Relaxed structures from a DFT study of a Ge dangling bond (backed by three Ge) near the interface of GeO2 on Ge(001)

They can include metastable forms and reference structures, such as a clean host or a free molecule. Learned potentials proposed many of the starting structures, and made any amorphous part.

A reaction's end (Ge124H7O63, net moment 1 μB), relaxed in r2SCAN:
194
Lattice="11.3532 0 0 0 11.3532 0 0.4811 -0.3806 28.5721" pbc="T T T"
O 5.034 4.814 0.107
O 5.856 0.519 0.628
O 3.167 2.839 0.84
O 8.604 8.232 0.779
H 11.166 5.451 1.059
Ge 2.068 7.475 1.212
Ge 7.247 1.375 1.345
Ge 9.791 9.476 1.294
Ge 3.907 9.307 1.39
Ge 1.972 1.676 1.482
Ge 4.295 4.04 1.519
Ge 10.196 4.375 1.539
Ge 7.46 7.135 1.651
Ge 0.227 8.402 2.627
Ge 2.958 5.677 2.713
Ge 8.656 11.207 2.655
Ge 0.193 2.786 2.782
Ge 5.929 2.804 2.841
Ge 5.759 8.438 2.809
Ge 3.07 11.222 2.752
Ge 8.747 5.616 3.023
Ge 10.094 1.29 4.105
Ge 1.53 9.889 4.148
Ge 4.504 1.295 4.187
Ge 1.577 4.245 4.192
Ge 4.408 6.971 4.23
Ge 7.22 9.893 4.168
Ge 7.27 4.192 4.32
Ge 10.234 7.068 4.254
Ge 3.035 2.768 5.545
Ge 8.718 2.713 5.608
Ge 2.975 8.449 5.575
Ge 8.698 8.48 5.567
Ge 0.126 11.273 5.598
Ge 5.875 -0.075 5.663
Ge 0.215 5.614 5.686
Ge 5.817 5.59 5.687
Ge 1.585 1.357 6.968
Ge 10.117 4.162 7.032
Ge 7.283 7.051 7.004
Ge 4.416 9.844 7.017
Ge 7.298 1.335 7.068
Ge 4.41 4.148 7.067
Ge 1.621 7.034 7.075
Ge 10.077 9.87 7.054
Ge 2.991 -0.069 8.397
Ge 0.191 2.752 8.442
Ge 8.678 5.604 8.408
Ge 5.851 8.438 8.442
Ge 8.686 -0.077 8.503
Ge 5.857 2.745 8.463
Ge 3.017 5.594 8.49
Ge 0.157 8.436 8.453
Ge 4.402 1.325 9.847
Ge 7.274 4.202 9.844
Ge 1.599 9.86 9.837
Ge 10.136 1.343 9.889
Ge 1.585 4.163 9.896
Ge 4.459 7.013 9.889
Ge 10.082 7 9.861
Ge 7.245 9.851 9.899
Ge 0.204 -0.105 11.283
Ge 5.778 -0.094 11.285
Ge 3.022 2.739 11.304
Ge 8.711 2.812 11.251
Ge 5.856 5.57 11.302
Ge 11.498 5.587 11.286
Ge 8.668 8.412 11.299
Ge 3.024 8.459 11.268
Ge 7.207 1.414 12.574
Ge 1.591 7.027 12.647
Ge 1.631 1.28 12.723
Ge 4.425 4.17 12.741
Ge 7.243 6.991 12.731
Ge 10.133 9.826 12.684
Ge 10.107 4.182 12.752
Ge 4.386 9.856 12.776
Ge 8.627 -0.019 13.885
Ge 5.853 2.735 14.146
Ge 11.573 2.704 14.091
Ge 2.966 5.615 14.094
Ge 11.581 8.403 14.137
Ge 8.682 5.622 14.172
Ge 5.787 8.386 14.151
Ge 2.992 -0.095 14.279
Ge 7.316 9.882 15.316
Ge 10.065 1.258 15.369
Ge 1.628 4.132 15.509
Ge 7.257 4.179 15.567
Ge 4.28 7.032 15.622
Ge 10.18 6.98 15.584
Ge 4.526 1.277 15.661
Ge 1.553 9.801 15.731
Ge 9.162 8.967 16.584
Ge 10.885 10.789 16.742
Ge 8.939 2.883 16.778
Ge 6.022 -0.223 16.915
Ge 3.338 3.043 16.93
Ge 11.347 5.27 16.911
Ge 5.639 5.463 16.891
O 10.096 4.088 17.322
Ge 2.951 8.416 17.267
O 4.482 4.271 17.544
H 6.905 0.623 17.828
O 6.414 6.406 18.193
O 8.378 8.864 18.188
O 8.446 2.126 18.312
H 0.571 5.619 18.263
O 10.784 0.191 18.364
O 2.549 2.442 18.401
Ge 4.704 9.709 18.399
O 2.077 7.448 18.551
O 10.664 7.533 19.292
O 3.946 11.044 19.286
O 6.729 3.849 19.565
O 5.489 8.704 19.646
Ge 9.183 8.421 19.672
O 1.099 9.771 19.659
Ge 8.234 2.961 19.823
Ge 6.363 7.194 19.757
Ge 0.944 8.032 19.765
Ge 11.065 10.813 19.919
Ge 2.617 2.93 20.076
O 9.631 3.934 20.16
O 3.851 4.136 20.328
O 1.127 3.74 20.455
O 7.962 7.469 20.459
O 9.713 9.858 20.532
Ge 5.517 4.368 20.738
Ge 3.952 0.183 20.948
O 11.481 0.741 20.994
O 5.672 6.096 20.953
O 2.852 1.525 21.085
O 8.031 1.85 21.158
Ge 10.959 3.881 21.287
O 5.584 0.639 21.377
O 1.225 7.625 21.439
O 3.468 10.195 21.949
O 10.849 5.457 21.981
Ge 6.571 1.861 22.129
O 5.896 3.48 22.201
O 10.725 2.782 22.619
O 5.667 8.379 22.566
Ge 11.217 1.109 22.682
Ge 0.418 6.718 22.713
Ge 4.401 9.438 23.212
O 9.992 0.045 23.265
O 3.407 2.781 23.616
O 10.475 7.545 23.599
O 1.249 0.96 23.745
O 1.734 6.155 23.717
O 7.734 6.398 23.669
Ge 6.134 7.132 23.738
O 6.971 1.465 23.766
O 4.71 6.069 23.912
H 3.958 3.465 24.016
O 3.234 8.524 24.146
O 5.01 10.751 24.201
Ge 3.183 6.803 24.473
Ge 2.11 2.206 24.626
Ge 9.259 6.709 24.581
Ge 6.549 0.041 24.677
O 7.929 10.314 24.679
Ge 9.521 -0.283 24.924
O 1.044 3.549 24.94
O 10.05 5.213 25.05
O 6.062 8.192 25.144
O 10.554 9.799 25.506
H 9.483 0.942 25.811
O 2.845 1.494 26.047
Ge 11.214 4.282 25.975
O 8.763 7.624 26.009
O 3.005 6.359 26.156
O 6.39 0.63 26.32
Ge 7.111 7.987 26.51
O 1.769 10.178 26.521
O 10.355 2.968 26.766
O 0.535 7.716 26.758
Ge 11.578 9.425 26.844
H 4.302 7.963 27.137
H 4.08 8.671 27.127
Ge 2.668 0.167 27.151
O 6.418 6.564 27.243
O 0.719 5.103 27.27
Ge 1.724 6.56 27.367
O 6.866 9.389 27.536
Ge 5.953 10.905 27.611
O 8.155 4.36 27.664
O 4.198 10.808 27.654
Ge 9.381 3.221 28.217
Ge 6.971 5.408 28.441
O 10.84 9.869 28.372
O 8.614 1.658 28.53
O 1.757 0.683 28.55

A reaction's end (Ge124H7O63, net moment 1 μB), relaxed in r2SCAN:
194
Lattice="11.3532 0 0 0 11.3532 0 0.4811 -0.3806 28.5721" pbc="T T T"
O 5.146 4.675 0.128
H 3.825 6.739 0.155
H 4.6 9.452 0.183
O 5.826 0.553 0.564
O 3.194 2.802 0.847
O 8.565 8.233 0.8
Ge 2.581 7.282 0.912
H 11.183 5.443 1.049
Ge 7.236 1.351 1.305
Ge 9.804 9.417 1.324
Ge 1.979 1.649 1.465
Ge 4.328 3.986 1.543
Ge 10.21 4.376 1.548
Ge 3.95 9.282 1.532
Ge 7.451 7.111 1.681
Ge 0.235 8.283 2.668
Ge 8.644 11.176 2.667
Ge 0.193 2.758 2.772
Ge 2.964 5.626 2.757
Ge 3.034 11.196 2.768
Ge 5.943 2.741 2.877
Ge 5.759 8.368 2.905
Ge 8.755 5.601 3.047
Ge 10.09 1.261 4.106
Ge 4.487 1.255 4.204
Ge 1.554 4.213 4.209
Ge 1.507 9.83 4.152
Ge 7.215 9.868 4.202
Ge 7.277 4.159 4.33
Ge 4.406 6.903 4.293
Ge 10.198 7.072 4.31
Ge 3.024 2.741 5.566
Ge 8.722 2.685 5.626
Ge 2.968 8.416 5.602
Ge 8.661 8.462 5.63
Ge 0.121 11.24 5.606
Ge 5.823 5.537 5.729
Ge 0.192 5.593 5.707
Ge 5.859 11.251 5.692
Ge 1.572 1.327 6.984
Ge 7.261 7.02 7.048
Ge 4.407 9.812 7.041
Ge 7.294 1.308 7.081
Ge 4.404 4.108 7.093
Ge 10.112 4.132 7.055
Ge 1.611 7.002 7.095
Ge 10.075 9.848 7.074
Ge 2.984 -0.092 8.413
Ge 8.675 5.578 8.432
Ge 8.683 -0.098 8.523
Ge 0.186 2.726 8.464
Ge 5.854 2.713 8.486
Ge 3.013 5.566 8.509
Ge 0.153 8.411 8.473
Ge 5.834 8.412 8.478
Ge 4.397 1.298 9.864
Ge 10.129 1.323 9.909
Ge 1.581 4.138 9.913
Ge 7.268 4.178 9.861
Ge 4.445 6.989 9.915
Ge 10.077 6.979 9.879
Ge 1.594 9.839 9.852
Ge 7.241 9.829 9.916
Ge 0.202 -0.124 11.296
Ge 5.776 -0.114 11.301
Ge 3.02 2.719 11.319
Ge 8.706 2.795 11.268
Ge 5.853 5.551 11.317
Ge 11.496 5.568 11.299
Ge 3.016 8.443 11.286
Ge 8.666 8.392 11.313
Ge 7.201 1.4 12.587
Ge 1.629 1.262 12.735
Ge 1.584 7.013 12.657
Ge 7.24 6.974 12.742
Ge 10.131 9.809 12.694
Ge 4.423 4.154 12.751
Ge 10.104 4.168 12.763
Ge 4.383 9.84 12.788
Ge 8.628 -0.032 13.888
Ge 11.572 2.692 14.098
Ge 2.966 5.607 14.097
Ge 11.579 8.388 14.146
Ge 5.85 2.727 14.159
Ge 8.683 5.611 14.181
Ge 5.786 8.372 14.159
Ge 2.994 -0.108 14.291
Ge 7.319 9.868 15.315
Ge 10.062 1.247 15.371
Ge 1.629 4.126 15.506
Ge 7.257 4.173 15.575
Ge 4.277 7.024 15.625
Ge 10.18 6.969 15.594
Ge 4.525 1.27 15.67
Ge 1.554 9.785 15.735
Ge 9.164 8.958 16.585
Ge 10.888 10.777 16.735
Ge 8.939 2.875 16.777
Ge 6.034 -0.224 16.906
Ge 3.337 3.045 16.929
Ge 11.354 5.26 16.916
Ge 5.641 5.466 16.894
O 10.1 4.079 17.314
Ge 2.953 8.407 17.274
O 4.49 4.264 17.539
H 6.916 0.617 17.824
O 6.393 6.445 18.183
O 8.386 8.868 18.192
O 8.445 2.142 18.32
H 0.575 5.601 18.27
O 10.792 0.181 18.356
O 2.514 2.484 18.396
Ge 4.703 9.727 18.383
O 2.086 7.43 18.555
O 3.958 -0.253 19.227
O 10.667 7.521 19.296
O 6.743 3.903 19.555
O 5.5 8.748 19.644
O 1.111 9.752 19.646
Ge 9.193 8.421 19.674
Ge 8.245 3.007 19.815
Ge 6.362 7.23 19.751
Ge 0.95 8.014 19.767
Ge 11.084 10.804 19.908
Ge 2.614 2.975 20.069
O 9.649 3.976 20.145
O 3.854 4.179 20.297
O 1.137 3.787 20.487
O 7.963 7.479 20.456
O 9.732 9.855 20.531
Ge 5.516 4.413 20.719
Ge 3.975 0.236 20.891
O 5.655 6.14 20.941
O 11.518 0.737 20.968
O 2.872 1.569 21.067
O 8.046 1.908 21.158
O 5.605 0.7 21.318
Ge 10.955 3.894 21.299
O 1.225 7.602 21.441
O 3.507 10.225 21.86
O 10.839 5.446 22.043
Ge 6.574 1.913 22.107
O 5.89 3.528 22.182
O 10.698 2.755 22.591
O 5.712 8.427 22.557
Ge 11.243 1.099 22.656
Ge 0.408 6.731 22.735
Ge 4.425 9.492 23.145
O 10.054 -0.004 23.241
O 3.426 2.811 23.614
O 10.457 7.566 23.601
O 1.291 0.973 23.695
O 6.971 1.522 23.741
O 7.718 6.413 23.663
Ge 6.126 7.164 23.73
O 1.71 6.212 23.782
O 4.682 6.122 23.871
H 3.95 3.52 24.008
O 3.217 8.602 24.037
O 5.009 10.81 24.138
Ge 3.185 6.904 24.448
Ge 6.546 0.088 24.635
Ge 2.112 2.228 24.597
Ge 9.246 6.714 24.576
O 7.911 10.347 24.594
Ge 9.501 -0.269 24.886
O 1.01 3.551 24.869
O 10.047 5.226 25.052
O 6.014 8.182 25.165
O 10.453 9.805 25.572
H 9.454 0.989 25.726
O 2.798 1.527 26.045
Ge 11.236 4.305 25.953
O 8.737 7.609 26.005
O 3.066 6.656 26.169
O 6.408 0.667 26.281
Ge 7.093 7.981 26.512
O 1.694 10.201 26.474
O 10.403 2.994 26.781
O 11.799 7.736 26.84
Ge 11.521 9.453 26.879
Ge 2.658 0.152 27.094
O 0.827 5.123 27.188
Ge 1.732 6.639 27.338
O 6.41 6.574 27.29
O 6.93 9.447 27.454
O 4.197 10.758 27.469
Ge 5.942 10.919 27.544
O 8.22 4.416 27.651
Ge 9.405 3.238 28.217
O 10.827 9.886 28.432
O 1.791 0.64 28.534
O 8.609 1.684 28.522
Ge 6.994 5.394 28.455

A reaction's end (Ge124H7O63, net moment 1 μB), relaxed in r2SCAN:
194
Lattice="11.3532 0 0 0 11.3532 0 0.4811 -0.3806 28.5721" pbc="T T T"
O 5.034 4.816 0.105
O 5.856 0.519 0.626
O 3.167 2.84 0.838
O 8.604 8.234 0.777
H 11.164 5.455 1.058
Ge 2.068 7.476 1.209
Ge 7.246 1.377 1.343
Ge 9.791 9.477 1.293
Ge 3.907 9.307 1.387
Ge 1.972 1.677 1.48
Ge 4.294 4.042 1.517
Ge 10.196 4.377 1.536
Ge 7.461 7.137 1.65
Ge 0.227 8.403 2.625
Ge 2.958 5.678 2.711
Ge 3.07 11.223 2.749
Ge 8.656 11.209 2.653
Ge 0.193 2.788 2.78
Ge 5.929 2.805 2.838
Ge 5.759 8.439 2.808
Ge 8.747 5.617 3.022
Ge 10.094 1.291 4.103
Ge 1.53 9.891 4.146
Ge 4.504 1.296 4.184
Ge 1.576 4.246 4.19
Ge 4.407 6.972 4.228
Ge 7.22 9.894 4.167
Ge 7.269 4.193 4.317
Ge 10.234 7.069 4.252
Ge 3.034 2.77 5.543
Ge 8.717 2.714 5.605
Ge 2.975 8.451 5.573
Ge 8.698 8.482 5.565
Ge 0.125 11.274 5.596
Ge 5.875 -0.073 5.661
Ge 0.215 5.615 5.684
Ge 5.817 5.592 5.685
Ge 1.584 1.359 6.966
Ge 10.117 4.163 7.029
Ge 7.282 7.053 7.002
Ge 4.415 9.846 7.014
Ge 7.298 1.336 7.066
Ge 4.41 4.15 7.065
Ge 1.621 7.035 7.074
Ge 10.077 9.872 7.052
Ge 2.991 -0.067 8.395
Ge 0.191 2.754 8.44
Ge 8.678 5.605 8.406
Ge 5.851 8.44 8.44
Ge 8.687 -0.076 8.501
Ge 5.857 2.746 8.461
Ge 3.018 5.595 8.488
Ge 0.157 8.437 8.452
Ge 4.402 1.327 9.845
Ge 7.274 4.204 9.842
Ge 1.599 9.862 9.835
Ge 10.136 1.345 9.887
Ge 1.585 4.165 9.894
Ge 4.459 7.014 9.887
Ge 10.082 7.002 9.859
Ge 7.244 9.853 9.897
Ge 8.711 2.814 11.249
Ge 0.204 -0.103 11.281
Ge 5.778 -0.092 11.283
Ge 3.022 2.741 11.302
Ge 5.856 5.572 11.3
Ge 11.498 5.589 11.284
Ge 8.668 8.413 11.297
Ge 3.024 8.461 11.266
Ge 7.207 1.416 12.572
Ge 1.591 7.029 12.645
Ge 1.631 1.282 12.721
Ge 4.425 4.172 12.739
Ge 7.244 6.993 12.73
Ge 10.133 9.828 12.682
Ge 10.107 4.184 12.75
Ge 4.386 9.858 12.774
Ge 8.627 -0.017 13.883
Ge 5.853 2.737 14.145
Ge 11.573 2.706 14.089
Ge 2.967 5.617 14.092
Ge 5.787 8.388 14.149
Ge 11.581 8.405 14.135
Ge 8.682 5.624 14.17
Ge 2.993 -0.093 14.277
Ge 7.316 9.884 15.315
Ge 10.065 1.26 15.367
Ge 1.628 4.135 15.507
Ge 7.258 4.181 15.566
Ge 4.28 7.035 15.619
Ge 10.181 6.982 15.583
Ge 4.526 1.279 15.659
Ge 1.553 9.803 15.729
Ge 9.162 8.968 16.582
Ge 10.885 10.79 16.74
Ge 8.939 2.885 16.777
Ge 6.022 -0.221 16.914
Ge 3.339 3.045 16.927
Ge 11.347 5.272 16.91
Ge 5.639 5.466 16.889
O 10.097 4.089 17.32
Ge 2.951 8.418 17.265
O 4.482 4.273 17.541
H 6.905 0.625 17.826
O 6.413 6.408 18.191
O 8.378 8.865 18.186
O 8.446 2.128 18.31
H 0.571 5.62 18.262
O 10.785 0.193 18.363
O 2.549 2.444 18.398
Ge 4.704 9.711 18.397
O 2.077 7.45 18.548
O 10.664 7.535 19.29
O 3.946 11.045 19.284
O 6.727 3.85 19.564
O 5.489 8.706 19.644
Ge 9.183 8.422 19.67
O 1.1 9.773 19.657
Ge 8.232 2.962 19.821
Ge 6.363 7.196 19.756
Ge 0.944 8.034 19.763
Ge 11.065 10.815 19.917
Ge 2.616 2.931 20.073
O 9.629 3.937 20.159
O 3.85 4.138 20.325
O 1.126 3.741 20.451
O 7.962 7.471 20.457
O 9.713 9.859 20.53
Ge 5.516 4.37 20.736
Ge 3.951 0.184 20.946
O 11.479 0.743 20.992
O 5.672 6.098 20.951
O 2.851 1.527 21.082
O 8.03 1.851 21.156
Ge 10.958 3.883 21.285
O 5.583 0.642 21.377
O 1.226 7.627 21.436
O 3.467 10.197 21.948
O 10.85 5.459 21.977
Ge 6.57 1.863 22.128
O 5.895 3.482 22.199
O 10.725 2.784 22.617
O 5.666 8.381 22.564
Ge 11.217 1.111 22.681
Ge 0.419 6.72 22.71
Ge 4.401 9.439 23.211
O 9.991 0.047 23.263
O 3.407 2.782 23.613
O 10.475 7.546 23.596
O 1.249 0.962 23.744
O 1.734 6.157 23.715
O 7.734 6.399 23.664
Ge 6.134 7.133 23.735
O 6.97 1.468 23.764
O 4.71 6.07 23.91
H 3.958 3.468 24.012
O 3.234 8.526 24.147
O 5.008 10.752 24.201
Ge 3.183 6.804 24.471
Ge 2.11 2.208 24.624
Ge 9.259 6.709 24.577
Ge 6.547 0.044 24.675
O 7.928 10.317 24.677
Ge 9.519 -0.281 24.922
O 1.045 3.551 24.939
O 10.051 5.214 25.046
O 6.063 8.192 25.141
O 10.551 9.801 25.506
H 9.48 0.944 25.809
O 2.845 1.495 26.045
Ge 11.213 4.283 25.973
O 8.763 7.623 26.006
O 3.004 6.359 26.154
O 6.389 0.632 26.319
Ge 7.111 7.988 26.508
O 1.767 10.181 26.518
O 10.353 2.969 26.763
O 0.534 7.719 26.759
Ge 11.577 9.428 26.842
Ge 2.668 0.169 27.148
H 4.307 7.964 27.141
H 4.078 8.669 27.117
O 6.417 6.567 27.243
O 0.716 5.106 27.268
Ge 1.723 6.561 27.365
O 6.867 9.391 27.532
Ge 5.953 10.906 27.608
O 8.154 4.362 27.662
O 4.198 10.809 27.651
Ge 9.381 3.222 28.215
Ge 6.97 5.41 28.44
O 10.839 9.871 28.37
O 1.757 0.685 28.548
O 8.612 1.66 28.527

A reaction's end (Ge124H7O63, net moment 1 μB), relaxed in r2SCAN:
194
Lattice="11.3532 0 0 0 11.3532 0 0.4811 -0.3806 28.5721" pbc="T T T"
O 1.381 0.88 0.047
O 4.946 4.956 0.14
O 5.798 0.532 0.594
O 3.152 2.871 0.766
O 8.595 8.207 0.783
H 11.115 5.43 0.982
Ge 3.911 8.705 1.032
Ge 1.939 7.26 1.23
Ge 7.212 1.332 1.335
Ge 9.762 9.473 1.283
H 3.471 10.183 1.3
Ge 2 1.707 1.477
Ge 4.272 4.048 1.505
Ge 10.159 4.369 1.519
Ge 7.462 7.099 1.651
Ge 0.234 8.425 2.611
Ge 0.157 2.768 2.744
Ge 5.679 8.338 2.745
Ge 8.607 11.17 2.658
Ge 5.938 2.827 2.813
Ge 2.901 5.579 2.781
Ge 3.107 0.068 2.887
Ge 8.758 5.618 3.031
Ge 10.072 1.263 4.082
Ge 1.582 9.902 4.11
Ge 7.126 9.861 4.121
Ge 1.513 4.186 4.231
Ge 4.379 6.92 4.239
Ge 10.231 7.097 4.247
Ge 4.535 1.426 4.29
Ge 7.274 4.195 4.314
Ge 8.649 8.484 5.541
Ge 8.714 2.701 5.599
Ge 3.011 2.814 5.629
Ge 2.978 8.44 5.571
Ge 0.134 11.261 5.568
Ge 5.868 -0.066 5.669
Ge 0.187 5.623 5.69
Ge 5.807 5.575 5.696
Ge 1.571 1.339 6.979
Ge 10.1 4.159 7.031
Ge 7.271 7.045 7.002
Ge 4.407 9.847 7.016
Ge 10.06 9.869 7.024
Ge 7.305 1.327 7.072
Ge 4.403 4.179 7.119
Ge 1.612 7.035 7.073
Ge 2.979 -0.081 8.406
Ge 0.182 2.751 8.441
Ge 8.664 5.598 8.411
Ge 5.848 8.44 8.44
Ge 11.49 8.434 8.438
Ge 8.694 -0.078 8.504
Ge 5.852 2.736 8.468
Ge 3.011 5.624 8.519
Ge 4.397 1.316 9.849
Ge 7.266 4.195 9.849
Ge 1.584 9.85 9.836
Ge 10.135 1.343 9.894
Ge 1.581 4.162 9.895
Ge 4.458 7.032 9.906
Ge 10.076 6.995 9.857
Ge 7.247 9.85 9.896
Ge 0.202 -0.108 11.284
Ge 5.778 -0.099 11.286
Ge 3.02 2.736 11.304
Ge 8.708 2.809 11.255
Ge 5.852 5.57 11.305
Ge 11.493 5.582 11.284
Ge 8.666 8.407 11.298
Ge 3.017 8.467 11.277
Ge 7.207 1.409 12.576
Ge 1.591 7.021 12.643
Ge 1.633 1.273 12.724
Ge 4.425 4.167 12.741
Ge 7.244 6.986 12.733
Ge 10.133 9.822 12.684
Ge 10.106 4.177 12.753
Ge 4.386 9.857 12.782
Ge 8.627 -0.025 13.887
Ge 5.855 2.733 14.146
Ge 11.574 2.698 14.088
Ge 2.966 5.611 14.092
Ge 11.585 8.396 14.131
Ge 8.684 5.616 14.172
Ge 5.787 8.382 14.151
Ge 2.996 -0.098 14.284
Ge 7.321 9.87 15.319
Ge 10.069 1.251 15.37
Ge 1.633 4.123 15.503
Ge 7.262 4.174 15.57
Ge 4.282 7.026 15.619
Ge 10.19 6.971 15.576
Ge 4.533 1.272 15.66
Ge 1.562 9.785 15.73
Ge 9.171 8.95 16.579
Ge 10.893 10.771 16.727
Ge 8.946 2.88 16.78
Ge 3.348 3.038 16.922
Ge 11.357 5.263 16.905
Ge 5.643 5.463 16.891
Ge 6.03 11.126 16.912
O 10.098 4.091 17.319
Ge 2.958 8.4 17.277
O 4.49 4.265 17.538
H 6.914 0.618 17.826
O 6.395 6.428 18.189
O 8.409 8.828 18.19
O 8.465 2.139 18.324
H 0.584 5.611 18.254
O 10.806 0.159 18.355
O 2.557 2.437 18.392
Ge 4.71 9.71 18.399
O 2.1 7.412 18.558
O 10.683 7.478 19.337
O 3.958 11.064 19.264
O 6.75 3.882 19.566
Ge 9.205 8.385 19.678
O 5.508 8.725 19.655
O 1.117 9.719 19.659
Ge 8.255 2.993 19.825
Ge 6.363 7.202 19.761
Ge 0.97 7.981 19.784
Ge 11.089 10.773 19.903
Ge 2.631 2.936 20.062
O 9.646 3.974 20.176
O 3.86 4.148 20.31
O 1.137 3.738 20.437
O 7.968 7.452 20.462
O 9.734 9.83 20.526
Ge 5.524 4.382 20.732
Ge 3.981 0.205 20.927
O 11.53 0.702 20.963
O 5.656 6.111 20.95
O 2.884 1.547 21.087
O 8.054 1.881 21.156
O 5.616 0.662 21.345
Ge 10.981 3.863 21.294
O 1.281 7.561 21.453
O 3.504 10.204 21.909
Ge 6.591 1.879 22.121
O 10.912 5.402 22.07
O 5.895 3.49 22.195
Ge 11.248 1.06 22.648
O 10.733 2.723 22.586
O 5.696 8.388 22.591
Ge 0.466 6.698 22.753
O 10.017 -0.002 23.224
Ge 4.431 9.472 23.189
O 10.497 7.529 23.596
O 1.283 0.882 23.701
O 3.446 2.694 23.703
O 7.732 6.414 23.706
O 7.014 1.482 23.751
O 1.746 6.202 23.844
Ge 6.143 7.169 23.798
O 4.709 6.127 24.002
H 3.95 3.406 24.116
O 3.242 8.597 24.127
O 5.046 10.8 24.149
Ge 2.099 2.111 24.642
Ge 9.283 6.701 24.581
Ge 3.2 6.902 24.554
Ge 6.588 0.055 24.656
O 7.956 10.31 24.651
Ge 9.555 -0.305 24.889
O 0.987 3.437 24.879
O 10.036 5.191 25.067
O 6.085 8.248 25.193
O 10.615 9.796 25.47
H 9.527 0.928 25.765
Ge 11.208 4.219 25.938
O 8.83 7.663 25.989
O 2.737 1.388 26.1
O 6.445 0.629 26.305
O 3.045 6.647 26.28
Ge 7.187 8.007 26.516
O 1.78 9.997 26.612
O 10.332 2.939 26.766
O 11.735 7.635 26.896
Ge 11.526 9.365 26.87
Ge 2.696 0.011 27.16
O 0.819 5.004 27.171
O 6.529 6.531 27.17
Ge 1.671 6.531 27.395
O 6.991 9.412 27.546
O 4.262 10.636 27.464
Ge 5.99 10.878 27.57
O 8.044 4.219 27.676
Ge 9.348 3.167 28.214
H 4.919 8.068 28.205
O 10.737 9.889 28.347
Ge 6.972 5.395 28.428
O 8.645 1.578 28.546
